Relaxed point defects in CuNbO3 (C2/m)

Each is one defect in a periodic cell, named by the atoms that it adds and removes. Nearby atoms may have rearranged, and its site needn't be the most stable one. Unless it was free, the lattice is the bulk crystal's, which may come from another functional.

Ni in place of one Cu atom (Cu15Nb16NiO48, charge +1, atomic moments summing to 2 μB), loosely relaxed in r2SCAN:
80
Lattice="0.0827 -8.5512 -6.7457 -0.0827 -8.5512 6.7457 -9.4621 0 -6.7852" pbc="T T T"
O -8.192 -8.545 -10.536
O -5.91 -9.911 -9.406
O -5.924 -7.153 -9.386
Nb -7.02 -8.545 -8.528
O -8.515 -9.962 -8.374
O -8.523 -7.131 -8.372
Cu -6.795 -12.807 -8.179
Cu -1.991 -8.486 -8.154
Cu -6.794 -4.279 -8.177
Cu -4.705 -11.509 -6.77
Cu -9.456 -9.872 -6.781
O -6.333 -8.551 -6.848
Cu -4.686 -5.6 -6.765
Cu -9.456 -1.354 -6.782
O -7.83 -12.826 -6.711
O -3.002 -8.518 -6.682
O -7.829 -4.259 -6.709
Cu -7.353 -8.561 -5.371
O -5.643 -14.262 -5.185
O -5.649 -11.427 -5.181
O -0.858 -9.96 -5.175
O -0.86 -7.182 -5.163
O -5.637 -5.679 -5.182
O -5.641 -2.846 -5.188
Nb -7.129 -12.846 -5.035
Nb -2.387 -8.558 -4.961
Nb -7.124 -4.256 -5.033
O -8.252 -14.247 -4.194
O -3.461 -9.974 -4.157
O -8.226 -5.65 -4.155
O -8.25 -2.877 -4.177
O -8.246 -11.482 -4.134
O -3.476 -7.169 -4.131
O -3.493 -12.846 -3.771
O -8.258 -8.559 -3.783
O -3.493 -4.262 -3.772
Nb -4.728 -14.55 -3.4
Nb -4.73 -11.149 -3.399
Nb -9.498 -10.28 -3.427
Nb -9.498 -6.823 -3.435
Nb -4.729 -5.956 -3.398
Nb -4.733 -2.55 -3.394
Nb 0.03 -10.279 -3.349
Nb 0.026 -6.825 -3.346
O -5.971 -12.841 -3.017
O -1.208 -8.558 -3
O -5.972 -4.257 -3.021
O -1.21 -14.219 -2.611
O -1.231 -11.461 -2.633
O -5.978 -9.941 -2.649
O -6.007 -7.129 -2.642
O -1.231 -5.624 -2.649
O -1.225 -2.856 -2.587
Nb -7.073 -8.55 -1.837
Nb -2.341 -12.844 -1.743
Nb -2.345 -4.257 -1.743
O -3.815 -14.259 -1.602
O -3.821 -11.423 -1.609
O -8.597 -9.952 -1.607
O -8.615 -7.174 -1.627
O -3.822 -5.678 -1.608
O -3.829 -2.844 -1.602
Cu -2.115 -8.552 -1.413
O -1.62 -12.841 -0.073
O -6.478 -8.519 -0.109
O -1.625 -4.277 -0.075
Ni -0.006 -15.965 -0.003
Cu -4.769 -11.508 -0.024
Cu -0.009 -7.228 -0.004
Cu -4.769 -5.6 -0.019
O -3.142 -8.551 0.059
Cu -2.671 -12.823 1.386
Cu -7.475 -8.487 1.37
Cu -2.666 -4.292 1.39
O -0.942 -9.971 1.591
O -0.95 -7.14 1.585
Nb -2.44 -8.555 1.734
O -3.537 -9.944 2.601
O -3.553 -7.192 2.617
O -1.273 -8.544 3.753

Ni in place of one Cu atom (Cu15Nb16NiO48, charge +3, atomic moments summing to 4 μB), loosely relaxed in r2SCAN:
80
Lattice="0.0827 -8.5512 -6.7457 -0.0827 -8.5512 6.7457 -9.4621 0 -6.7852" pbc="T T T"
O -8.186 -8.549 -10.531
O -5.913 -9.927 -9.4
O -5.933 -7.138 -9.376
Nb -7.018 -8.551 -8.557
O -8.528 -9.955 -8.371
O -8.534 -7.138 -8.372
Cu -6.761 -12.809 -8.17
Cu -1.997 -8.474 -8.159
Cu -6.778 -4.278 -8.173
O -6.376 -8.558 -6.852
Cu -4.702 -11.488 -6.771
Cu -9.458 -9.897 -6.78
Cu -4.687 -5.617 -6.765
Cu -9.458 -1.355 -6.781
O -7.794 -12.81 -6.709
O -3.005 -8.502 -6.688
O -7.81 -4.267 -6.709
Cu -7.388 -8.56 -5.38
O -5.633 -14.243 -5.181
O -5.637 -11.433 -5.183
O -0.856 -9.969 -5.174
O -0.849 -7.188 -5.163
O -5.628 -5.679 -5.183
O -5.629 -2.871 -5.189
Nb -7.141 -12.835 -5.008
Nb -2.381 -8.559 -4.976
Nb -7.134 -4.265 -5.017
O -8.239 -14.246 -4.189
O -3.455 -9.98 -4.169
O -8.215 -5.673 -4.161
O -8.239 -2.888 -4.165
O -8.241 -11.462 -4.132
O -3.467 -7.174 -4.125
O -3.496 -12.839 -3.772
O -8.258 -8.56 -3.784
O -3.492 -4.273 -3.771
Nb -4.733 -14.547 -3.395
Nb -4.731 -11.126 -3.397
Nb 0.036 -10.275 -3.368
Nb -9.499 -6.827 -3.424
Nb 0.032 -6.835 -3.361
Nb -4.731 -5.981 -3.397
Nb -4.731 -2.554 -3.396
O -5.973 -12.831 -3.016
O -1.208 -8.559 -3.001
O -5.968 -4.265 -3.018
O -1.238 -5.644 -2.653
O -1.218 -14.211 -2.624
O -1.239 -11.438 -2.629
O -5.985 -9.938 -2.645
O -6.016 -7.127 -2.638
O -1.237 -2.859 -2.593
Nb -2.328 -12.835 -1.765
Nb -7.08 -8.549 -1.819
Nb -2.333 -4.269 -1.77
O -3.826 -14.234 -1.601
O -3.828 -11.424 -1.608
O -8.603 -9.951 -1.606
O -8.62 -7.169 -1.629
O -3.835 -5.673 -1.603
O -3.838 -2.865 -1.605
Cu -2.082 -8.549 -1.407
O -1.647 -12.828 -0.074
O -6.47 -8.509 -0.102
O -1.662 -4.295 -0.077
Ni -0.002 -15.973 -0.004
Cu -4.767 -11.493 -0.024
Cu -0.008 -7.205 -0.004
Cu -4.772 -5.631 -0.017
O -3.097 -8.536 0.064
Cu -2.687 -12.82 1.385
Cu -7.469 -8.481 1.373
Cu -2.701 -4.294 1.381
O -0.933 -9.964 1.592
O -0.939 -7.146 1.582
Nb -2.445 -8.551 1.765
O -3.531 -9.961 2.589
O -3.55 -7.177 2.616
Nb -0.043 -10.271 3.374
O -1.278 -8.542 3.747

Ni in place of one Cu atom (Cu15Nb16NiO48, charge -1), loosely relaxed in r2SCAN:
80
Lattice="0.0827 -8.5512 -6.7457 -0.0827 -8.5512 6.7457 -9.4621 0 -6.7852" pbc="T T T"
O -8.176 -8.561 -10.563
Nb -9.417 -10.254 -10.188
O -5.907 -9.942 -9.407
O -5.904 -7.159 -9.392
Nb -7.024 -8.56 -8.55
O -8.515 -9.964 -8.38
O -8.514 -7.142 -8.385
Cu -6.776 -12.851 -8.188
Cu -6.778 -4.271 -8.192
Cu -1.941 -8.484 -8.068
O -6.373 -8.56 -6.854
Ni -9.458 -15.884 -6.803
Cu -4.699 -11.502 -6.781
Cu -9.454 -7.234 -6.785
Cu -4.67 -5.6 -6.759
O -7.791 -12.843 -6.71
O -3.182 -8.543 -6.728
O -7.77 -4.315 -6.697
Cu -7.38 -8.564 -5.364
O -5.612 -14.236 -5.187
O -5.648 -11.392 -5.195
O -0.898 -10.023 -5.172
O -0.842 -7.123 -5.201
O -5.635 -5.724 -5.183
O -5.65 -2.887 -5.189
Nb -2.307 -8.532 -5.13
Nb -7.115 -12.831 -5.019
Nb -7.136 -4.324 -4.99
O -8.205 -14.226 -4.156
O -8.261 -11.47 -4.185
O -3.46 -9.89 -4.169
O -3.445 -7.18 -4.18
O -8.249 -5.706 -4.157
O -8.253 -2.926 -4.156
O -3.492 -12.795 -3.773
O -8.278 -8.562 -3.776
O -3.494 -4.286 -3.778
Nb -4.726 -14.522 -3.385
Nb -4.717 -11.051 -3.424
Nb -9.488 -10.258 -3.423
Nb 0.041 -6.84 -3.396
Nb -4.722 -6.051 -3.398
Nb -4.729 -2.571 -3.425
O -5.961 -12.811 -3.033
O -1.184 -8.543 -3.024
O -5.964 -4.306 -3.031
O -1.207 -5.64 -2.66
O -1.228 -14.162 -2.642
O -1.221 -11.412 -2.604
O -5.994 -9.915 -2.648
O -5.984 -7.205 -2.632
O -1.231 -2.87 -2.623
Nb -2.342 -12.78 -1.761
Nb -2.337 -4.27 -1.796
Nb -7.128 -8.57 -1.694
O -3.812 -14.222 -1.606
O -3.83 -11.377 -1.614
O -8.561 -10.028 -1.635
O -8.575 -7.123 -1.6
O -3.806 -5.712 -1.619
O -3.839 -2.874 -1.623
Cu -2.088 -8.535 -1.437
O -1.636 -12.794 -0.082
O -6.288 -8.583 -0.079
O -1.669 -4.288 -0.101
Cu -4.792 -11.501 -0.037
Cu -0.007 -9.875 -0.01
O -3.099 -8.522 0.049
Cu -4.754 -5.604 -0.031
Cu -0.001 -1.274 -0.013
Cu -7.524 -8.513 1.266
Cu -2.677 -12.821 1.38
Cu -2.671 -4.266 1.388
O -0.955 -9.968 1.578
O -0.939 -7.143 1.595
Nb -2.428 -8.533 1.739
O -3.553 -9.936 2.587
O -3.548 -7.162 2.613
Nb -0.065 -6.848 3.435
O -1.284 -8.55 3.766

Ni in place of one Cu atom (Cu15Nb16NiO48, atomic moments summing to 1 μB), loosely relaxed in r2SCAN:
80
Lattice="0.0827 -8.5512 -6.7457 -0.0827 -8.5512 6.7457 -9.4621 0 -6.7852" pbc="T T T"
O -8.186 -8.553 -10.542
O -5.904 -9.925 -9.411
O -5.912 -7.144 -9.388
Nb -7.017 -8.545 -8.555
O -8.508 -9.968 -8.374
O -8.52 -7.139 -8.376
Cu -6.789 -12.821 -8.183
Cu -6.788 -4.274 -8.185
Cu -1.966 -8.494 -8.118
O -6.357 -8.556 -6.861
Cu -4.702 -11.508 -6.773
Cu -9.458 -9.877 -6.787
Cu -4.678 -5.602 -6.762
Cu -9.458 -1.314 -6.785
O -7.82 -12.828 -6.712
O -3.085 -8.545 -6.703
O -7.802 -4.278 -6.703
Cu -7.362 -8.564 -5.375
O -5.636 -14.252 -5.19
O -5.65 -11.412 -5.185
O -0.872 -9.98 -5.168
O -0.861 -7.163 -5.163
O -5.636 -5.698 -5.182
O -5.644 -2.867 -5.188
Nb -7.126 -12.841 -5.031
Nb -2.349 -8.557 -5.036
Nb -7.132 -4.281 -5.012
O -8.238 -14.229 -4.175
O -8.249 -11.47 -4.153
O -3.467 -9.938 -4.155
O -8.233 -5.682 -4.166
O -8.257 -2.903 -4.159
O -3.466 -7.185 -4.145
O -3.496 -12.826 -3.773
O -8.267 -8.56 -3.791
O -3.494 -4.279 -3.776
Nb -4.72 -14.535 -3.405
Nb -4.735 -11.101 -3.4
Nb -9.495 -10.268 -3.426
Nb 0.033 -10.27 -3.356
Nb 0.032 -6.84 -3.372
Nb -4.728 -6.006 -3.4
Nb -4.729 -2.564 -3.407
O -5.967 -12.825 -3.025
O -1.2 -8.557 -2.995
O -5.968 -4.28 -3.024
O -1.217 -14.191 -2.632
O -1.234 -11.443 -2.622
O -5.985 -9.914 -2.65
O -6.004 -7.159 -2.636
O -1.221 -5.64 -2.645
O -1.224 -2.87 -2.611
Nb -7.111 -8.549 -1.761
Nb -2.339 -4.267 -1.765
Nb -2.345 -12.829 -1.742
O -3.813 -14.248 -1.604
O -3.822 -11.408 -1.609
O -8.583 -9.975 -1.619
O -8.611 -7.154 -1.628
O -3.814 -5.695 -1.613
O -3.832 -2.863 -1.61
Cu -2.11 -8.553 -1.412
O -1.616 -12.825 -0.075
O -6.385 -8.543 -0.091
O -1.643 -4.28 -0.085
Ni -0.004 -15.907 -0.003
Cu -4.775 -11.508 -0.027
Cu -0.012 -7.236 -0.008
Cu -4.765 -5.602 -0.027
O -3.143 -8.554 0.058
Cu -7.495 -8.502 1.329
Cu -2.671 -12.828 1.382
Cu -2.672 -4.282 1.388
O -0.949 -9.975 1.582
O -0.959 -7.139 1.581
Nb -2.435 -8.555 1.733
O -3.54 -9.947 2.595
O -3.555 -7.187 2.611
Nb -0.051 -6.839 3.377
O -1.278 -8.549 3.752

Ni in place of one Cu atom (Cu15Nb16NiO48, charge +2, atomic moments summing to 3 μB), loosely relaxed in r2SCAN:
80
Lattice="0.0827 -8.5512 -6.7457 -0.0827 -8.5512 6.7457 -9.4621 0 -6.7852" pbc="T T T"
O -8.191 -8.546 -10.533
O -5.91 -9.917 -9.406
O -5.926 -7.144 -9.379
Nb -7.02 -8.545 -8.543
O -8.518 -9.961 -8.371
O -8.528 -7.136 -8.371
Cu -6.777 -12.806 -8.173
Cu -1.993 -8.481 -8.158
Cu -6.781 -4.275 -8.171
O -6.348 -8.557 -6.852
Cu -4.707 -11.494 -6.772
Cu -9.455 -9.886 -6.78
Cu -4.688 -5.613 -6.765
Cu -9.456 -1.36 -6.781
O -7.817 -12.819 -6.711
O -2.997 -8.516 -6.684
O -7.824 -4.257 -6.71
Cu -7.363 -8.562 -5.376
O -5.639 -14.251 -5.184
O -5.646 -11.433 -5.182
O -0.856 -9.965 -5.173
O -0.854 -7.186 -5.162
O -5.635 -5.675 -5.182
O -5.635 -2.859 -5.19
Nb -7.138 -12.842 -5.022
Nb -2.383 -8.561 -4.966
Nb -7.132 -4.259 -5.027
O -8.246 -14.245 -4.188
O -3.461 -9.978 -4.162
O -8.225 -5.661 -4.159
O -8.243 -2.881 -4.17
O -8.245 -11.473 -4.134
O -3.471 -7.17 -4.13
O -3.495 -12.843 -3.774
O -8.256 -8.56 -3.786
O -3.494 -4.266 -3.774
Nb -4.728 -14.548 -3.398
Nb -4.733 -11.14 -3.397
Nb -9.501 -10.275 -3.419
Nb 0.034 -10.277 -3.356
Nb -9.501 -6.826 -3.429
Nb 0.028 -6.83 -3.353
Nb -4.727 -5.965 -3.4
Nb -4.732 -2.551 -3.398
O -5.971 -12.837 -3.015
O -1.209 -8.56 -2.997
O -5.969 -4.26 -3.018
O -1.215 -14.215 -2.619
O -1.232 -11.453 -2.63
O -5.98 -9.941 -2.647
O -6.009 -7.125 -2.637
O -1.234 -5.634 -2.647
O -1.232 -2.858 -2.593
Nb -7.077 -8.549 -1.833
Nb -2.337 -4.259 -1.752
Nb -2.333 -12.84 -1.748
O -3.819 -14.246 -1.601
O -3.821 -11.427 -1.609
O -8.6 -9.953 -1.608
O -8.62 -7.173 -1.628
O -3.826 -5.669 -1.605
O -3.833 -2.854 -1.603
Cu -2.107 -8.558 -1.408
O -1.626 -12.835 -0.071
O -6.482 -8.515 -0.108
O -1.632 -4.276 -0.074
Ni -0.004 -15.979 -0.003
Cu -4.765 -11.495 -0.024
Cu -0.012 -7.219 -0.005
Cu -4.767 -5.615 -0.017
O -3.132 -8.548 0.062
Cu -2.684 -12.818 1.381
Cu -7.475 -8.484 1.373
Cu -2.684 -4.29 1.382
O -0.939 -9.968 1.59
O -0.947 -7.143 1.582
Nb -2.441 -8.554 1.746
O -3.533 -9.951 2.597
O -3.553 -7.185 2.614
O -1.275 -8.543 3.75

Au in place of one Cu atom (AuCu15Nb16O48, charge +2), loosely relaxed in r2SCAN:
80
Lattice="0.0827 -8.5512 -6.7457 -0.0827 -8.5512 6.7457 -9.4621 0 -6.7852" pbc="T T T"
O -8.192 -8.543 -10.52
Nb -9.412 -10.268 -10.154
O -5.915 -9.942 -9.411
O -5.915 -7.168 -9.367
Nb -6.997 -8.579 -8.523
O -8.512 -9.963 -8.361
O -8.481 -7.146 -8.333
Cu -6.78 -12.839 -8.169
Cu -6.766 -4.265 -8.166
Cu -1.975 -8.513 -8.149
Cu -4.707 -11.496 -6.762
O -6.297 -8.607 -6.843
Cu -4.677 -5.615 -6.772
Cu -9.46 -1.33 -6.782
O -7.797 -12.832 -6.691
O -3.03 -8.544 -6.688
O -7.829 -4.212 -6.729
Cu -7.365 -8.576 -5.402
O -5.647 -14.256 -5.173
O -5.645 -11.442 -5.177
O -0.854 -9.931 -5.151
O -5.624 -5.67 -5.191
O -5.621 -2.866 -5.196
Nb -7.127 -4.257 -5.051
Nb -7.154 -12.844 -4.988
Nb -2.379 -8.563 -4.99
O -0.97 -7.064 -5.043
O -8.235 -5.683 -4.273
O -3.459 -9.968 -4.154
O -8.235 -2.899 -4.157
O -8.255 -14.231 -4.132
O -8.252 -11.454 -4.14
O -3.499 -7.202 -4.119
O -3.495 -12.848 -3.775
O -8.268 -8.563 -3.822
O -3.483 -4.281 -3.766
Nb -9.498 -6.831 -3.493
Nb -4.734 -14.564 -3.393
Nb -4.724 -11.138 -3.401
Nb -4.731 -5.988 -3.397
Nb -4.732 -2.576 -3.397
Nb 0.032 -6.833 -3.289
O -5.968 -12.845 -3.013
O -1.196 -8.558 -2.964
O -5.983 -4.277 -3.021
O -1.199 -14.197 -2.676
O -5.987 -9.953 -2.652
O -5.978 -7.171 -2.652
O -1.228 -11.429 -2.622
O -1.245 -2.875 -2.606
O -1.218 -5.652 -2.539
Nb -2.314 -12.845 -1.787
Nb -7.078 -8.567 -1.815
O -8.502 -7.062 -1.747
Nb -2.343 -4.26 -1.727
O -3.812 -14.249 -1.609
O -3.818 -11.436 -1.615
O -8.612 -9.924 -1.632
O -3.839 -5.666 -1.593
O -3.846 -2.859 -1.597
Cu -2.1 -8.568 -1.384
O -1.654 -12.853 -0.089
O -6.451 -8.561 -0.107
O -1.628 -4.24 -0.055
Au -0.007 -15.652 -0.003
Cu -4.759 -11.495 -0.031
Cu -0.001 -9.9 0.004
Cu -0.002 -7.232 -0.002
Cu -4.784 -5.617 -0.01
O -3.172 -8.582 0.055
Cu -2.677 -12.847 1.385
Cu -7.496 -8.518 1.359
Cu -2.696 -4.277 1.379
O -0.985 -7.154 1.544
O -0.955 -9.972 1.581
Nb -2.466 -8.575 1.732
O -3.54 -9.965 2.602
O -3.559 -7.193 2.603
Nb -0.06 -10.269 3.376
O -1.274 -8.538 3.733

Au in place of one Cu atom (AuCu15Nb16O48, charge +4), loosely relaxed in r2SCAN:
80
Lattice="0.0827 -8.5512 -6.7457 -0.0827 -8.5512 6.7457 -9.4621 0 -6.7852" pbc="T T T"
O -8.141 -8.484 -10.583
Nb -9.356 -10.266 -10.28
Nb -9.333 -6.822 -10.041
O -5.892 -9.919 -9.45
O -5.869 -7.209 -9.29
Nb -7.002 -8.622 -8.47
O -8.524 -9.958 -8.442
O -8.403 -7.122 -8.317
Cu -6.79 -12.759 -8.228
Cu -6.723 -4.164 -8.134
Cu -4.683 -11.5 -6.786
O -6.352 -8.725 -6.781
Cu -4.593 -5.653 -6.821
O -7.907 -3.843 -6.785
O -7.744 -12.721 -6.707
O -2.876 -8.422 -6.734
O -0.767 -9.91 -5.288
Cu -7.356 -8.531 -5.291
O -5.537 -2.907 -5.256
O -5.691 -14.261 -5.16
O -5.603 -11.472 -5.182
O -5.589 -5.698 -5.249
Nb -7.034 -4.237 -5.156
O -0.94 -6.989 -5.074
Nb -7.144 -12.807 -5.007
Nb -2.324 -8.605 -5.021
O -8.237 -5.627 -4.411
O -3.421 -10.016 -4.279
O -8.127 -2.862 -4.223
O -8.297 -14.137 -4.109
O -8.184 -11.347 -4.093
O -3.533 -7.292 -4.084
O -3.411 -12.925 -3.86
O -8.255 -8.382 -3.667
O -3.456 -4.369 -3.75
Nb -4.556 -11.27 -3.481
Nb -4.762 -14.595 -3.361
Nb -4.722 -6.033 -3.439
Nb -4.768 -2.612 -3.37
O -1.161 -8.529 -3.104
O -6.004 -4.274 -3.101
O -5.912 -12.882 -2.989
O -1.152 -11.492 -2.8
O -1.248 -2.928 -2.726
O -5.883 -10.087 -2.635
O -6.095 -7.081 -2.586
O -0.935 -14.288 -2.535
O -1.202 -5.716 -2.428
Nb -6.887 -8.71 -1.912
Nb -2.166 -12.875 -1.817
Nb -2.368 -4.33 -1.762
O -3.68 -14.282 -1.663
O -3.719 -11.496 -1.677
Cu -2.175 -16.885 -1.599
O -8.69 -9.819 -1.578
O -3.865 -5.67 -1.584
O -3.832 -2.866 -1.634
Cu -2.058 -8.591 -1.512
Au -9.326 -8.147 -0.542
O -6.366 -8.646 -0.167
O -1.662 -12.603 -0.109
Cu -4.651 -11.517 -0.079
Cu -0.013 -9.894 -0.078
Cu -0.039 -7.24 -0.063
O -1.513 -3.905 -0.13
O -3.059 -8.675 -0.034
Cu -4.808 -5.633 0.003
Cu -0.024 -2.636 0.015
O -0.419 -15.078 0.431
Cu -2.658 -4.248 1.245
Cu -7.351 -8.452 1.333
Cu -2.651 -12.782 1.39
O -1.14 -6.983 1.394
O -0.883 -9.893 1.542
Nb -2.578 -8.646 1.717
O -3.537 -10.098 2.492
O -3.648 -7.246 2.518
Nb -0.107 -6.81 2.974
Nb -0.108 -10.269 3.329
O -1.342 -8.495 3.57

Au in place of one Cu atom (AuCu15Nb16O48, charge +1, atomic moments summing to 1 μB), loosely relaxed in r2SCAN:
80
Lattice="0.0827 -8.5512 -6.7457 -0.0827 -8.5512 6.7457 -9.4621 0 -6.7852" pbc="T T T"
O -8.189 -8.546 -10.523
Nb -9.405 -10.27 -10.157
O -5.913 -9.945 -9.424
O -5.904 -7.176 -9.368
Nb -6.994 -8.587 -8.523
O -8.507 -9.973 -8.366
O -8.469 -7.145 -8.331
Cu -6.789 -12.85 -8.182
Cu -1.981 -8.514 -8.158
Cu -6.765 -4.255 -8.173
Cu -4.709 -11.503 -6.769
O -6.285 -8.627 -6.85
Cu -4.671 -5.609 -6.779
Cu -9.459 -1.326 -6.787
O -7.789 -12.854 -6.691
O -3.03 -8.535 -6.69
O -7.828 -4.194 -6.733
Cu -7.353 -8.59 -5.406
O -5.647 -14.267 -5.176
O -5.653 -11.444 -5.183
O -0.852 -9.93 -5.155
O -5.624 -5.678 -5.199
O -5.625 -2.861 -5.203
Nb -7.122 -4.266 -5.059
Nb -7.154 -12.857 -4.985
Nb -2.372 -8.556 -4.995
O -0.963 -7.06 -5.043
O -8.242 -5.691 -4.291
O -3.459 -9.962 -4.162
O -8.236 -2.91 -4.156
O -8.26 -14.238 -4.126
O -8.259 -11.461 -4.144
O -3.494 -7.199 -4.124
O -3.494 -12.849 -3.785
O -8.27 -8.567 -3.829
O -3.483 -4.278 -3.775
Nb -4.73 -14.569 -3.4
Nb -4.719 -11.145 -3.42
Nb -4.729 -5.983 -3.404
Nb -4.726 -2.576 -3.416
Nb 0.025 -6.833 -3.272
O -5.965 -12.851 -3.021
O -1.193 -8.556 -2.965
O -5.981 -4.28 -3.032
O -1.19 -14.189 -2.681
O -5.984 -9.959 -2.668
O -5.971 -7.175 -2.662
O -1.227 -11.43 -2.636
O -1.247 -2.878 -2.614
O -1.216 -5.64 -2.537
Nb -2.319 -12.837 -1.784
Nb -7.077 -8.575 -1.839
O -8.496 -7.059 -1.753
Nb -2.354 -4.252 -1.714
O -3.799 -14.254 -1.617
O -3.816 -11.429 -1.626
O -8.613 -9.926 -1.639
O -3.829 -5.672 -1.601
O -3.845 -2.852 -1.604
Cu -2.109 -8.572 -1.387
O -1.64 -12.835 -0.096
O -6.463 -8.574 -0.125
O -1.602 -4.219 -0.058
Au 0 -15.649 -0.008
Cu -4.758 -11.494 -0.04
Cu 0 -9.892 0
O -3.199 -8.588 0.043
Cu 0 -7.241 -0.003
Cu -4.778 -5.61 -0.015
Cu -2.671 -12.838 1.377
Cu -7.484 -8.53 1.358
Cu -2.688 -4.273 1.369
O -0.993 -7.148 1.54
O -0.964 -9.979 1.574
Nb -2.461 -8.572 1.704
O -3.539 -9.953 2.601
O -3.558 -7.2 2.596
Nb -0.04 -6.833 3.293
Nb -0.064 -10.271 3.366
O -1.272 -8.537 3.727

Au in place of one Cu atom (AuCu15Nb16O48, charge +3, atomic moments summing to 3 μB), loosely relaxed in r2SCAN:
80
Lattice="0.0827 -8.5512 -6.7457 -0.0827 -8.5512 6.7457 -9.4621 0 -6.7852" pbc="T T T"
O -8.193 -8.544 -10.52
Nb -9.404 -10.273 -10.154
O -5.921 -9.943 -9.425
O -5.917 -7.16 -9.36
Nb -6.99 -8.579 -8.536
O -8.515 -9.961 -8.361
O -8.481 -7.148 -8.329
Cu -6.77 -12.841 -8.168
Cu -6.755 -4.255 -8.168
Cu -1.953 -8.482 -8.139
Cu -4.713 -11.49 -6.76
O -6.313 -8.63 -6.845
Cu -4.668 -5.624 -6.775
Cu -9.46 -1.335 -6.783
O -7.776 -12.845 -6.687
O -3.003 -8.522 -6.681
O -7.814 -4.188 -6.731
Cu -7.371 -8.596 -5.401
O -5.649 -14.263 -5.17
O -5.647 -11.448 -5.175
O -0.845 -9.934 -5.152
O -5.611 -5.67 -5.195
O -5.612 -2.869 -5.199
Nb -7.163 -12.85 -4.972
Nb -2.38 -8.564 -4.968
O -0.961 -7.068 -5.039
Nb -7.123 -4.261 -5.048
O -8.223 -5.702 -4.295
O -3.454 -9.983 -4.162
O -8.258 -14.238 -4.124
O -8.252 -11.449 -4.141
O -3.49 -7.204 -4.104
O -8.23 -2.911 -4.147
O -3.496 -12.851 -3.776
O -8.27 -8.565 -3.822
O -3.483 -4.282 -3.765
Nb -9.495 -6.828 -3.504
Nb -4.729 -14.569 -3.397
Nb -4.729 -11.138 -3.401
Nb -4.727 -5.987 -3.398
Nb -4.73 -2.576 -3.399
Nb 0.021 -6.828 -3.274
O -5.968 -12.847 -3.016
O -1.194 -8.559 -2.961
O -5.98 -4.277 -3.022
O -1.194 -14.193 -2.69
O -5.991 -9.953 -2.651
O -5.988 -7.16 -2.659
O -1.233 -11.415 -2.619
O -1.256 -2.877 -2.612
O -1.228 -5.654 -2.521
Nb -2.308 -12.844 -1.803
Nb -7.079 -8.559 -1.836
O -8.514 -7.059 -1.751
Nb -2.349 -4.256 -1.72
O -3.81 -14.249 -1.613
O -3.824 -11.437 -1.619
O -8.616 -9.923 -1.632
O -3.845 -5.66 -1.588
O -3.854 -2.856 -1.592
Cu -2.1 -8.58 -1.385
O -1.676 -12.861 -0.094
O -6.481 -8.537 -0.113
Au -0.008 -15.65 -0.004
Cu -4.756 -11.491 -0.034
Cu 0 -9.9 0.003
Cu -0.004 -7.232 -0.003
Cu -4.788 -5.624 -0.006
O -1.627 -4.207 -0.049
O -3.167 -8.604 0.053
Cu -2.683 -12.851 1.387
Cu -7.52 -8.494 1.351
Cu -2.704 -4.268 1.376
O -0.989 -7.159 1.539
O -0.949 -9.972 1.58
Nb -2.47 -8.58 1.735
O -3.526 -9.974 2.61
O -3.558 -7.199 2.601
Nb -0.066 -10.273 3.378
O -1.272 -8.536 3.735

Au in place of one Cu atom (AuCu15Nb16O48), loosely relaxed in r2SCAN:
80
Lattice="0.0827 -8.5512 -6.7457 -0.0827 -8.5512 6.7457 -9.4621 0 -6.7852" pbc="T T T"
O -8.21 -8.553 -10.524
O -5.934 -9.917 -9.383
O -5.945 -7.161 -9.368
Nb -7.051 -8.549 -8.494
O -8.53 -9.966 -8.371
O -8.537 -7.133 -8.372
Cu -6.813 -12.839 -8.174
Cu -6.813 -4.259 -8.176
Cu -2.006 -8.547 -8.148
Cu -9.447 -15.776 -6.783
Cu -4.709 -11.524 -6.771
O -6.315 -8.554 -6.832
Cu -4.701 -5.579 -6.767
Cu -9.424 -1.311 -6.772
O -7.868 -12.854 -6.717
O -3.034 -8.548 -6.681
O -7.86 -4.253 -6.715
Cu -7.383 -8.555 -5.387
O -5.658 -14.26 -5.182
O -5.668 -11.431 -5.196
O -0.871 -9.968 -5.163
O -0.879 -7.136 -5.166
O -5.656 -5.678 -5.191
O -5.667 -2.85 -5.182
Nb -7.139 -12.841 -5.05
Nb -2.376 -8.554 -4.987
Nb -7.138 -4.273 -5.045
O -8.252 -14.21 -4.154
O -8.259 -11.469 -4.164
O -3.484 -9.959 -4.163
O -8.247 -5.667 -4.178
O -3.493 -7.171 -4.143
O -8.266 -2.924 -4.138
O -3.519 -12.841 -3.769
O -8.282 -8.553 -3.795
O -3.517 -4.265 -3.769
Nb -4.762 -14.546 -3.386
Nb -4.765 -11.109 -3.392
Nb -9.497 -10.27 -3.425
Nb 0.018 -10.282 -3.381
Nb 0.014 -6.822 -3.381
Nb -4.761 -5.996 -3.388
Nb -4.765 -2.558 -3.386
O -5.991 -12.828 -3.019
O -1.213 -8.549 -3.004
O -5.99 -4.276 -3.016
O -6.039 -9.916 -2.728
O -6.045 -7.172 -2.709
O -1.214 -14.202 -2.614
O -1.259 -11.433 -2.629
O -1.243 -5.64 -2.644
O -1.226 -2.867 -2.599
Nb -2.359 -12.833 -1.773
Nb -7.115 -8.553 -1.765
Nb -2.355 -4.261 -1.778
O -3.837 -14.244 -1.604
O -3.855 -11.402 -1.616
O -8.566 -9.968 -1.622
O -8.572 -7.134 -1.621
O -3.845 -5.695 -1.613
O -3.845 -2.855 -1.606
Cu -2.099 -8.543 -1.41
O -6.045 -8.581 -0.272
O -1.68 -12.81 -0.088
O -1.686 -4.298 -0.088
Cu -4.8 -11.477 -0.026
Cu -0.005 -9.869 0.006
Cu -0.011 -7.231 0.004
Cu -4.79 -5.621 -0.022
O -3.086 -8.547 0.081
Au -7.312 -8.562 1.263
Cu -2.705 -12.815 1.385
Cu -2.706 -4.298 1.387
O -0.954 -9.972 1.594
O -0.96 -7.134 1.594
Nb -2.452 -8.554 1.779
O -3.566 -9.95 2.609
O -3.579 -7.181 2.627
Nb -0.042 -6.834 3.366
O -1.278 -8.55 3.755
